Relaxed crystal structures

Rb2NaVI6 (C2/m), relaxed in r2SCAN+rVV10:
{"group": "C2/m", "cell": {"a": 13.515, "b": 8.003, "c": 7.464, "beta": 102.81}, "sites": [["Rb", "4i", 0.3315, 0, 0.2632], ["Na", "2a", 0, 0, 0], ["V", "2c", 0, 0, 0.5], ["I", "4i", 0.1732, 0, 0.7926], ["I", "8j", 0.0868, 0.2453, 0.3197]]}

RbVSe2 (P-1), relaxed in r2SCAN+rVV10:
{"group": "P-1", "cell": {"a": 5.942, "b": 7.043, "c": 7.125, "alpha": 117.05, "beta": 103.06, "gamma": 101.58}, "sites": [["Rb", "2i", 0.2452, 0.157, 0.3656], ["V", "2i", 0.2429, 0.5035, 0.9973], ["Se", "2i", 0.1166, 0.6078, 0.3169], ["Se", "2i", 0.4035, 0.2045, 0.9267]]}

RbKV2H6 (P-6m2), relaxed in r2SCANh:
{"group": "P-6m2", "cell": {"a": 5.974, "c": 4.984}, "sites": [["K", "1e", "2/3", "1/3", 0], ["Rb", "1d", "1/3", "2/3", 0.5], ["V", "2g", 0, 0, 0.2496], ["H", "3j", 0.1367, 0.8633, 0], ["H", "3k", 0.8636, 0.1364, 0.5]]}
